Relaxed point defects in Al5PSi18C20N4 (P1)

Each is one defect in a periodic cell, named by the atoms that it adds and removes. Nearby atoms may have rearranged, and its site needn't be the most stable one. Unless it was free, the lattice is the bulk crystal's, which may come from another functional.

N in place of one Si atom (Al20C80N17P4Si71, charge +1), loosely relaxed in r2SCAN:
192
Lattice="0.0003 -12.3267 0.0004 10.6796 6.1631 -0.0032 -0.0042 -0.0006 15.1366" pbc="T T T"
C 2.667 -4.622 1.829
C 8.011 -4.627 1.827
C 2.666 1.537 1.82
C 8.007 1.538 1.821
C 2.667 -7.71 1.894
C 5.333 -3.081 1.901
C 10.677 -3.087 1.897
C 2.668 -1.541 1.887
C 8.009 -1.543 1.886
C 5.333 3.076 1.9
C 10.677 3.082 1.897
C 8.012 4.622 1.893
C 5.333 -6.168 1.978
C 5.332 -0.004 1.977
C 10.674 -0.004 1.971
C 10.673 6.159 1.971
Si 1.771 -9.242 2.495
Si 4.451 -7.698 2.513
Si 1.758 -6.175 2.497
Si 7.1 -6.175 2.498
Si 4.465 -4.633 2.502
Si 9.81 -4.635 2.507
Si 1.771 -3.067 2.494
Si 7.113 -3.072 2.486
Si 4.448 -1.528 2.518
Si 9.791 -1.533 2.507
Si 1.759 -0.011 2.484
Si 7.1 -0.012 2.493
Si 4.46 1.525 2.507
Si 9.805 1.529 2.495
Si 7.112 3.09 2.486
Si 9.797 4.631 2.517
N 1.778 -9.269 4.279
N 4.442 -7.717 4.295
N 1.794 -6.154 4.279
N 7.14 -6.155 4.278
N 4.43 -4.61 4.282
N 9.788 -4.617 4.297
N 1.779 -3.073 4.278
N 7.123 -3.089 4.263
N 9.783 -1.552 4.288
N 4.432 -1.54 4.31
N 1.798 0.009 4.258
N 7.137 0.008 4.272
N 4.42 1.54 4.297
N 9.771 1.552 4.274
N 7.124 3.071 4.263
N 9.801 4.617 4.31
Al 0.906 -10.823 5.017
Al 3.555 -9.243 5.014
Al 0.889 -7.708 4.987
Al 6.23 -7.703 4.991
Al 3.565 -6.164 5.004
Al 8.904 -6.164 5.011
Al 0.882 -4.616 4.988
Al 6.224 -4.624 4.992
Al 3.556 -3.081 5.015
Al 8.901 -3.082 5.002
Al 0.914 -1.5 5.014
Al 6.227 -1.534 4.985
Al 3.523 0 5.026
Al 8.905 0 4.998
Al 6.22 1.536 4.987
Al 8.901 3.084 5.003
C 1 -10.975 7.047
C 3.561 -9.237 6.975
C 0.889 -7.739 6.954
C 6.23 -7.702 6.955
C 3.562 -6.163 6.966
C 8.891 -6.161 6.973
C 0.888 -4.58 6.955
C 6.228 -4.621 6.957
C 3.565 -3.089 6.976
C 8.931 -3.099 6.964
C 6.197 -1.52 6.953
C 1 -1.35 7.044
C 8.9 0.002 6.963
C 6.198 1.522 6.954
C 8.932 3.102 6.965
C 3.344 0.003 7.05
Si 1.808 -9.277 7.595
Si 4.453 -7.698 7.574
Si 1.787 -6.163 7.565
Si 7.111 -6.164 7.57
Si 9.804 -4.667 7.595
Si 4.454 -4.631 7.574
Si 7.114 -3.087 7.564
Si 1.811 -3.046 7.595
Si 4.404 -1.549 7.598
Si 9.792 -1.544 7.572
N 1.777 -0.003 7.607
Si 7.114 -0.001 7.569
Si 9.792 1.545 7.57
Si 4.405 1.55 7.596
Si 7.114 3.09 7.564
Si 9.803 4.669 7.597
C 1.779 0.002 9.271
C 1.776 -9.238 9.478
C 4.453 -7.702 9.478
C 1.774 -6.165 9.471
C 7.115 -6.164 9.477
C 4.453 -4.626 9.474
C 9.787 -4.621 9.477
C 1.776 -3.086 9.478
C 7.119 -3.078 9.465
C 4.457 -1.542 9.483
C 9.792 -1.539 9.476
C 7.118 -0.002 9.475
C 4.458 1.54 9.478
C 9.791 1.539 9.47
C 7.119 3.08 9.465
C 9.787 4.619 9.482
Si 2.676 -10.776 10.029
Si 2.676 -1.551 10.04
Si 2.674 -7.7 10.088
Si -0.003 -6.163 10.1
Si 5.338 -6.164 10.103
Si 10.668 -6.164 10.05
Si 2.673 -4.629 10.075
Si 8.003 -4.621 10.075
Si 5.343 -3.09 10.087
Si 10.674 -3.079 10.089
Si 8.012 -1.542 10.087
Si 5.345 0 10.102
Si 8.01 1.54 10.074
Si 5.342 3.084 10.087
Si 10.675 3.073 10.089
Si 8.003 4.62 10.087
C 2.659 1.525 11.93
C -0.004 -9.251 11.987
C 2.671 -7.708 11.991
C -0.002 -6.163 12.014
C 5.338 -6.162 12.017
C 2.669 -4.621 11.964
C 8.009 -4.618 11.964
C -0.004 -3.09 11.987
C 5.338 -3.088 11.984
C 2.661 -1.527 11.954
C 8.012 -1.544 11.991
C 0.018 0.001 11.977
C 5.339 0 12.012
C 8.009 1.543 11.965
C 5.339 3.074 11.983
C 8.012 4.617 11.989
Si 0.905 -10.78 12.597
Si 3.558 -9.262 12.574
Si 0.888 -7.718 12.622
Si 6.228 -7.718 12.624
Si 3.542 -6.154 12.605
Si 8.884 -6.154 12.585
Si 0.906 -4.618 12.609
Si 6.246 -4.617 12.612
Si 3.558 -3.09 12.574
Si 8.899 -3.092 12.591
Si 0.888 -1.556 12.608
Si 6.23 -1.556 12.621
Si 3.541 0.009 12.589
Si 8.881 0.01 12.601
Si 6.246 1.546 12.608
Si 8.899 3.068 12.59
C 0.984 -10.731 14.502
C 3.56 -9.308 14.521
C 0.897 -7.777 14.488
C 6.238 -7.777 14.491
C 3.444 -6.11 14.507
C 8.791 -6.112 14.492
C 0.983 -4.564 14.511
C 6.325 -4.565 14.514
C 3.56 -3.133 14.521
C 8.903 -3.138 14.53
C 0.898 -1.611 14.476
C 6.237 -1.612 14.486
C 3.444 0.051 14.494
C 8.785 0.053 14.502
C 6.324 1.597 14.51
C 8.903 3.024 14.53
P 2.652 -10.791 15.098
Si 0.029 -9.253 15.13
Si 2.624 -7.707 15.121
Si 7.97 -7.706 15.121
Al 0 -6.167 15.127
Al 5.34 -6.167 15.129
P 2.65 -4.623 15.104
P 7.996 -4.625 15.103
Si 0.03 -3.087 15.13
Si 5.367 -3.086 15.13
Si 2.625 -1.541 15.117
Si 7.966 -1.541 15.119
Al 0.001 -0.004 15.125
Al 5.338 -0.004 15.126
P 7.992 1.537 15.104
Si 5.367 3.071 15.129

N in place of one Si atom (Al20C80N17P4Si71, charge +3), loosely relaxed in r2SCAN:
192
Lattice="0.0003 -12.3267 0.0004 10.6796 6.1631 -0.0032 -0.0042 -0.0006 15.1366" pbc="T T T"
Si 0.027 -9.252 0
Al 0.004 -0.003 -0.001
C 2.662 -4.62 1.836
C 8.012 -4.631 1.828
C 2.67 1.538 1.82
C 8.006 1.539 1.819
C 5.339 -9.241 1.887
C 2.662 -7.713 1.903
C 5.339 -3.092 1.886
C 10.675 -3.089 1.904
C 2.672 -1.542 1.888
C 8.008 -1.545 1.886
C 10.676 3.083 1.903
C 8.016 4.626 1.896
C 5.331 -6.169 1.98
C 0.005 -0.004 1.991
C 5.335 -0.005 1.965
C 10.669 -0.005 1.976
Si 1.767 -9.248 2.498
Si 4.448 -7.698 2.508
Si 1.753 -6.176 2.5
Si 7.097 -6.175 2.494
Si 4.462 -4.635 2.496
Si 9.812 -4.637 2.509
Si 1.768 -3.062 2.498
Si 7.115 -3.078 2.476
Si 4.461 -1.542 2.485
Si 9.789 -1.534 2.506
Si 1.773 -0.012 2.489
Si 7.102 -0.012 2.482
Si 4.474 1.536 2.474
Si 9.803 1.529 2.494
Si 7.116 3.094 2.475
Si 9.8 4.631 2.519
N 1.772 -9.286 4.296
N 4.438 -7.718 4.296
N 1.788 -6.155 4.286
N 7.133 -6.157 4.279
N 4.425 -4.611 4.281
N 9.79 -4.626 4.309
N 1.774 -3.058 4.295
N 7.13 -3.101 4.256
N 4.466 -1.571 4.268
N 9.782 -1.556 4.292
N 1.837 0.008 4.292
N 7.143 0.007 4.267
N 4.452 1.567 4.256
N 9.771 1.554 4.277
N 7.13 3.081 4.256
N 9.803 4.623 4.322
Al 3.625 -0.004 4.909
Al 0.898 -10.843 5.021
Al 3.557 -9.25 4.992
Al 0.886 -7.713 4.984
Al 6.225 -7.704 4.975
Al 3.559 -6.165 4.992
Al 8.89 -6.166 4.997
Al 0.88 -4.612 4.984
Al 6.217 -4.625 4.978
Al 3.559 -3.078 4.992
Al 8.899 -3.085 4.989
Al 0.908 -1.484 5.018
Al 6.25 -1.545 4.955
Al 8.911 -0.001 4.989
Al 6.241 1.543 4.956
Al 8.9 3.084 4.986
C 6.273 -1.531 6.933
C 3.972 -0.005 6.856
C 6.272 1.532 6.934
C 3.548 -9.27 6.967
C 0.887 -7.758 6.957
C 6.212 -7.707 6.95
C 3.547 -6.164 6.96
C 8.87 -6.165 6.974
C 0.888 -4.562 6.957
C 6.21 -4.62 6.953
C 3.553 -3.059 6.968
C 8.916 -3.094 6.963
C 8.924 0.001 6.96
C 8.919 3.093 6.959
C 0.964 -11.051 7.105
C 0.975 -1.277 7.096
Si 1.793 -9.281 7.63
Si 4.429 -7.695 7.576
Si 1.778 -6.162 7.569
Si 7.067 -6.161 7.575
Si 4.433 -4.631 7.572
Si 9.7 -4.646 7.62
Si 7.116 -3.112 7.574
Si 1.8 -3.037 7.628
Si 4.5 -1.599 7.612
Si 9.794 -1.545 7.58
Si 7.15 -0.001 7.578
Si 9.795 1.544 7.58
Si 4.498 1.598 7.61
Si 7.115 3.115 7.577
Si 9.705 4.649 7.617
N 1.352 0.006 7.752
C 1.705 0.003 9.222
C 1.758 -9.232 9.49
C 4.437 -7.705 9.476
C 1.76 -6.165 9.472
C 7.102 -6.166 9.476
C 4.436 -4.624 9.47
C 9.772 -4.619 9.484
C 1.76 -3.09 9.489
C 7.102 -3.078 9.467
C 4.442 -1.536 9.479
C 9.778 -1.54 9.478
C 7.109 -0.002 9.474
C 4.442 1.533 9.474
C 9.78 1.539 9.473
C 7.105 3.08 9.467
C 9.777 4.616 9.486
Si 2.646 -10.763 10.028
Si 2.648 -1.56 10.036
Si 5.324 -9.237 10.104
Si 2.658 -7.69 10.103
Si 7.972 -7.706 10.11
Si 5.315 -6.161 10.11
Si 10.591 -6.16 10.115
Si 2.658 -4.634 10.086
Si 7.968 -4.616 10.097
Si 5.324 -3.093 10.101
Si 10.657 -3.066 10.111
Si 8.002 -1.541 10.098
Si 5.339 -0.002 10.111
Si 10.665 0 10.107
Si 8.002 1.539 10.084
Si 10.661 3.062 10.107
C 2.645 -1.521 11.943
C 2.643 1.521 11.92
C -0.002 -12.325 11.998
C 2.66 -7.707 11.995
C 5.326 -6.162 12.015
C 2.657 -4.621 11.967
C 7.998 -4.617 11.971
C 5.325 -3.086 11.985
C 10.664 -3.087 11.991
C 8.002 -1.544 11.993
C 5.329 0.001 12.009
C 10.668 0.001 12.014
C 8 1.544 11.965
C 5.326 3.073 11.986
C 10.665 3.074 11.988
C 8.002 4.617 11.996
Si 0.895 -10.776 12.611
Si 3.544 -9.262 12.578
Si 0.877 -7.715 12.633
Si 6.214 -7.717 12.631
Si 3.529 -6.152 12.615
Si 8.863 -6.152 12.605
Si 0.895 -4.619 12.62
Si 6.23 -4.616 12.62
Si 3.544 -3.088 12.578
Si 8.888 -3.088 12.603
Si 0.879 -1.559 12.619
Si 6.221 -1.554 12.625
Si 3.531 0.01 12.588
Si 8.872 0.011 12.607
Si 6.239 1.545 12.613
Si 8.89 3.066 12.601
C 0.978 -10.73 14.507
C 3.553 -9.308 14.52
C 0.89 -7.776 14.493
C 6.235 -7.773 14.489
C 3.437 -6.111 14.513
C 8.788 -6.111 14.501
C 0.975 -4.564 14.517
C 6.32 -4.568 14.512
C 3.552 -3.132 14.52
C 8.897 -3.139 14.534
C 0.893 -1.61 14.48
C 6.233 -1.613 14.483
C 3.438 0.052 14.489
C 8.779 0.052 14.503
C 6.319 1.599 14.507
C 8.897 3.026 14.533
P 2.648 -10.791 15.098
Si 2.617 -7.709 15.128
Si 7.966 -7.705 15.125
Al 5.334 -6.167 15.133
P 2.643 -4.622 15.109
P 7.991 -4.625 15.106
Si 0.024 -3.086 15.134
Si 5.364 -3.089 15.123
Si 2.621 -1.54 15.117
Si 7.961 -1.541 15.121
Al 5.336 -0.004 15.118
Al 10.672 -0.004 15.129
P 7.988 1.538 15.103
Si 5.365 3.075 15.122

N in place of one Si atom (Al20C80N17P4Si71, charge -1), loosely relaxed in r2SCAN:
192
Lattice="0.0003 -12.3267 0.0004 10.6796 6.1631 -0.0032 -0.0042 -0.0006 15.1366" pbc="T T T"
Al 5.346 -6.167 0.003
Si 5.365 -3.082 -0.002
Si 5.365 3.068 -0.002
C 2.667 -4.583 1.828
C 8.049 -4.646 1.827
C 2.558 -1.343 1.843
N 1.774 -0.001 1.834
C 2.55 1.331 1.783
C 8.009 1.538 1.821
C 2.666 -7.749 1.894
C 0 -3.082 1.891
C 5.304 -3.061 1.899
C 10.678 -3.083 1.888
C 8.01 -1.542 1.887
C 0.221 -0.002 1.943
C 5.308 3.057 1.899
C 8.052 4.642 1.893
C 5.336 -6.168 1.986
C 5.336 -0.004 1.968
C 10.673 -0.003 1.972
Si 1.753 -9.314 2.509
Si 4.447 -7.707 2.52
Si 1.757 -6.178 2.504
Si 7.114 -6.175 2.505
Si 9.9 -4.664 2.513
Si 4.46 -4.624 2.509
Si 7.114 -3.07 2.492
Si 1.755 -2.983 2.506
Si 4.391 -1.475 2.531
Si 9.795 -1.537 2.512
Si 7.097 -0.012 2.499
Si 4.411 1.475 2.521
Si 9.809 1.535 2.502
Si 7.119 3.092 2.491
Si 9.886 4.66 2.525
N 1.776 -9.265 4.273
N 4.441 -7.721 4.299
N 1.798 -6.157 4.278
N 7.142 -6.156 4.281
N 4.428 -4.609 4.285
N 9.782 -4.614 4.281
N 1.777 -3.082 4.269
N 7.121 -3.09 4.261
N 9.783 -1.553 4.29
N 4.437 -1.541 4.301
N 7.136 0.007 4.274
N 4.424 1.54 4.289
N 9.771 1.55 4.277
N 7.121 3.072 4.261
N 9.795 4.609 4.297
N 1.782 -0.003 4.52
Al 0.912 -10.844 5.024
Al 3.545 -9.261 5.015
Al 0.893 -7.717 4.993
Al 6.231 -7.704 4.996
Al 3.564 -6.165 5.011
Al 8.924 -6.165 5.005
Al 0.888 -4.612 4.993
Al 6.224 -4.624 4.997
Al 3.545 -3.066 5.013
Al 8.903 -3.092 5.005
Al 0.917 -1.491 5.026
Al 6.218 -1.537 4.992
Al 3.498 -0.003 5.034
Al 8.904 -0.002 5.003
Al 6.211 1.536 4.992
Al 8.903 3.091 5.005
C 0.877 -10.766 7
C 3.557 -9.246 6.978
C 0.891 -7.702 6.96
C 6.23 -7.704 6.962
C 3.56 -6.164 6.972
C 8.902 -6.164 6.972
C 0.89 -4.625 6.96
C 6.228 -4.622 6.962
C 3.557 -3.081 6.977
C 8.895 -3.081 6.968
C 0.878 -1.561 7.001
C 6.232 -1.543 6.958
C 3.581 0 7.007
C 8.9 -0.001 6.963
C 6.23 1.543 6.959
C 8.895 3.08 6.969
Si 1.772 -9.245 7.576
Si 4.449 -7.707 7.572
Si 1.776 -6.165 7.567
Si 7.122 -6.165 7.567
Si 4.448 -4.623 7.571
Si 9.792 -4.621 7.575
Si 1.773 -3.083 7.576
Si 7.119 -3.08 7.564
Si 4.452 -1.537 7.577
Si 9.79 -1.542 7.563
Si 1.778 -0.002 7.556
Si 7.118 -0.002 7.561
Si 4.451 1.535 7.577
Si 9.789 1.538 7.562
Si 7.118 3.079 7.564
Si 9.791 4.617 7.577
C 1.779 -9.239 9.481
C 4.452 -7.703 9.484
C 1.778 -6.167 9.48
C 7.116 -6.166 9.481
C 4.452 -4.627 9.478
C 9.784 -4.625 9.479
C 1.779 -3.089 9.481
C 7.117 -3.083 9.472
C 4.456 -1.547 9.486
C 9.79 -1.541 9.473
C 1.776 -0.003 9.481
C 7.118 -0.003 9.472
C 4.456 1.542 9.481
C 9.79 1.536 9.467
C 7.116 3.082 9.473
C 9.784 4.619 9.485
Si -0.004 -9.248 10.083
Si 2.671 -7.707 10.091
Si -0.002 -6.165 10.095
Si 5.339 -6.165 10.101
Si 2.67 -4.626 10.078
Si 8.008 -4.623 10.077
Si -0.003 -3.089 10.083
Si 5.339 -3.088 10.089
Si 2.67 -1.546 10.081
Si 8.01 -1.545 10.082
Si -0.003 -0.002 10.092
Si 5.341 -0.002 10.093
Si 2.669 1.541 10.068
Si 8.009 1.539 10.069
Si 5.339 3.078 10.088
Si 8.009 4.618 10.089
C 2.67 -10.783 11.958
C 2.674 -7.707 11.999
C -0.002 -6.164 12.014
C 5.339 -6.164 12.024
C 2.671 -4.625 11.972
C 8.007 -4.621 11.971
C 5.338 -3.092 11.991
C 10.674 -3.085 11.979
C 2.672 -1.549 11.984
C 8.012 -1.546 11.992
C 5.343 -0.002 12.006
C 8.009 1.541 11.965
C 5.338 3.076 11.991
C 10.674 3.069 11.979
C 8.009 4.616 11.997
C 10.675 6.162 12.001
Si 0.902 -10.78 12.59
Si 3.56 -9.259 12.59
Si 0.889 -7.72 12.621
Si 6.23 -7.721 12.631
Si 3.542 -6.155 12.613
Si 8.882 -6.155 12.599
Si 0.906 -4.618 12.609
Si 6.246 -4.618 12.619
Si 3.559 -3.095 12.59
Si 8.9 -3.095 12.589
Si 0.885 -1.559 12.604
Si 6.229 -1.557 12.62
Si 3.544 0.007 12.58
Si 8.881 0.008 12.599
Si 6.245 1.544 12.607
Si 8.9 3.068 12.589
C 0.976 -10.724 14.476
C 3.559 -9.306 14.53
C 0.897 -7.775 14.488
C 6.24 -7.78 14.501
C 3.444 -6.113 14.519
C 8.791 -6.114 14.497
C 0.984 -4.566 14.512
C 6.327 -4.563 14.526
C 3.559 -3.137 14.527
C 8.904 -3.139 14.53
C 0.889 -1.62 14.458
C 6.237 -1.612 14.486
C 3.452 0.05 14.463
C 8.785 0.051 14.502
C 6.323 1.595 14.51
C 8.902 3.022 14.53
Si 0.033 -9.257 15.126
Si 2.624 -7.716 15.128
Si 7.977 -7.701 15.126
Al 0.002 -6.167 15.129
P 2.652 -4.616 15.11
P 8.004 -4.632 15.109
Si 0.031 -3.086 15.127
Si 2.611 -1.519 15.088
Si 7.965 -1.543 15.121
Al 0.026 -0.003 15.107
Al 5.332 -0.004 15.122
P 2.638 1.515 15.067
P 7.991 1.537 15.105

N in place of one Si atom (Al20C80N17P4Si71, charge -3), loosely relaxed in r2SCAN:
192
Lattice="0.0003 -12.3267 0.0004 10.6796 6.1631 -0.0032 -0.0042 -0.0006 15.1366" pbc="T T T"
P 2.665 -10.772 0.043
Si 0.053 -9.265 0.012
Si 2.647 -7.704 0.003
Al 0.01 -6.178 0.005
Al 5.355 -6.157 0.003
Si 5.357 -3.076 0.002
Al 0.103 -0.046 0.035
Al 5.315 0 0.006
Si 5.369 3.09 0.008
N 1.55 -0.35 1.651
C 2.789 -10.568 1.764
C 2.664 -4.604 1.829
C 8.069 -4.648 1.83
C 7.997 1.53 1.828
C 0.025 -9.247 1.902
C 5.375 -9.217 1.906
C 2.674 -7.651 1.902
C 5.298 -3.045 1.902
C 2.465 -1.502 1.853
C 8.005 -1.543 1.894
C 10.647 3.036 1.894
C 8.024 4.625 1.896
C 5.35 -6.141 1.985
C 0.124 -0.141 1.987
C 5.312 0.021 1.979
C 10.669 -0.015 1.981
Si 1.822 -9.245 2.479
Si 4.459 -7.68 2.508
Si 1.762 -6.156 2.5
Si 7.124 -6.172 2.5
Si 9.952 -4.705 2.506
Si 4.457 -4.61 2.501
Si 1.735 -3.066 2.49
Si 7.111 -3.075 2.485
Si 9.8 -1.557 2.509
Si 4.332 -1.454 2.524
Si 7.07 -0.015 2.496
Si 9.79 1.507 2.503
Si 4.424 1.567 2.491
Si 7.122 3.101 2.49
Si 9.812 4.601 2.52
N 1.79 -9.234 4.267
N 4.45 -7.702 4.298
N 7.146 -6.155 4.283
N 1.79 -6.149 4.284
N 4.425 -4.601 4.285
N 9.786 -4.618 4.285
N 1.757 -3.108 4.27
N 7.119 -3.091 4.261
N 9.781 -1.559 4.294
N 4.43 -1.538 4.307
N 7.128 0.003 4.277
N 9.757 1.532 4.285
N 4.437 1.567 4.284
N 7.125 3.069 4.269
N 9.772 4.576 4.306
N 1.776 -0.016 4.507
Al 0.931 -10.836 4.976
Al 3.549 -9.248 4.999
Al 0.897 -7.715 4.985
Al 6.236 -7.704 4.987
Al 3.56 -6.158 5
Al 8.935 -6.173 4.991
Al 0.874 -4.621 4.995
Al 6.223 -4.623 4.988
Al 3.528 -3.058 4.997
Al 8.906 -3.102 4.995
Al 0.907 -1.502 4.993
Al 6.206 -1.538 4.981
Al 3.494 0.017 4.993
Al 8.895 -0.016 5
Al 6.205 1.538 4.985
Al 8.894 3.072 5.014
C 0.882 -10.762 6.978
C 3.559 -9.241 6.974
C 0.89 -7.7 6.96
C 6.233 -7.703 6.96
C 3.559 -6.161 6.969
C 8.906 -6.165 6.966
C 0.885 -4.627 6.965
C 6.228 -4.622 6.959
C 3.553 -3.078 6.97
C 8.895 -3.082 6.965
C 0.877 -1.562 6.987
C 6.232 -1.544 6.957
C 3.583 0.005 6.988
C 8.897 -0.005 6.965
C 6.231 1.543 6.96
C 8.894 3.076 6.977
Si 1.779 0.001 7.536
Si 1.774 -9.245 7.57
Si 4.45 -7.705 7.568
Si 1.775 -6.165 7.566
Si 7.127 -6.164 7.563
Si 4.446 -4.619 7.565
Si 9.799 -4.62 7.565
Si 1.77 -3.08 7.57
Si 7.12 -3.08 7.561
Si 4.448 -1.532 7.568
Si 9.79 -1.545 7.563
Si 7.115 -0.003 7.562
Si 4.45 1.536 7.572
Si 9.786 1.533 7.565
Si 7.119 3.078 7.565
Si 9.795 4.616 7.571
C 1.782 -9.238 9.48
C 4.456 -7.699 9.48
C 1.779 -6.165 9.477
C 7.119 -6.164 9.478
C 4.454 -4.624 9.474
C 9.789 -4.624 9.473
C 1.78 -3.086 9.477
C 7.118 -3.083 9.472
C 4.455 -1.545 9.481
C 9.792 -1.544 9.477
C 1.779 -0.001 9.47
C 7.115 -0.005 9.477
C 4.455 1.545 9.48
C 9.788 1.531 9.468
C 7.118 3.084 9.473
C 9.788 4.621 9.481
Si 0.003 -9.252 10.092
Si 2.674 -7.704 10.092
Si -0.001 -6.168 10.099
Si 5.342 -6.16 10.103
Si 2.67 -4.623 10.078
Si 8.013 -4.622 10.079
Si 5.34 -3.084 10.091
Si 2.671 -1.54 10.085
Si 8.011 -1.546 10.088
Si 0.004 0.002 10.095
Si 5.334 0 10.102
Si 2.67 1.54 10.079
Si 8.008 1.538 10.073
Si 5.341 3.081 10.09
Si 10.675 3.071 10.076
Si 8.014 4.621 10.091
C 2.675 -10.778 11.969
C 0.003 -9.254 11.99
C 2.677 -7.7 11.99
C -0.001 -6.168 12.016
C 5.344 -6.158 12.02
C 2.671 -4.621 11.966
C 8.015 -4.62 11.971
C 5.34 -3.087 11.99
C 2.673 -1.545 11.985
C 8.014 -1.546 11.995
C 0.004 0.001 12.002
C 5.335 0.003 12.015
C 8.007 1.54 11.967
C 5.346 3.082 11.983
C 10.668 3.059 11.963
C 8.018 4.619 11.993
Si 0.915 -10.785 12.633
Si 3.568 -9.248 12.6
Si 0.897 -7.723 12.632
Si 6.238 -7.716 12.632
Si 8.895 -6.154 12.613
Si 3.545 -6.149 12.614
Si 0.907 -4.62 12.614
Si 6.253 -4.612 12.625
Si 3.559 -3.092 12.601
Si 8.908 -3.095 12.601
Si 0.879 -1.572 12.598
Si 6.227 -1.552 12.629
Si 3.534 0.012 12.625
Si 8.882 0.008 12.608
Si 6.241 1.548 12.617
Si 8.9 3.066 12.594
C 0.863 -1.666 14.419
C 0.992 -10.73 14.519
C 3.574 -9.286 14.501
C 0.908 -7.778 14.493
C 6.253 -7.766 14.493
C 3.455 -6.104 14.51
C 8.815 -6.113 14.498
C 0.983 -4.581 14.514
C 6.339 -4.553 14.527
C 3.559 -3.135 14.518
C 8.915 -3.136 14.535
C 6.235 -1.604 14.491
C 8.785 0.049 14.507
C 3.431 0.054 14.509
C 6.315 1.599 14.516
C 8.895 3.015 14.531
Si 7.989 -7.695 15.133
P 2.657 -4.612 15.11
P 8.024 -4.637 15.114
Si 0.022 -3.104 15.133
Si 2.552 -1.512 15.13
Si 7.965 -1.547 15.13
P 7.982 1.534 15.112
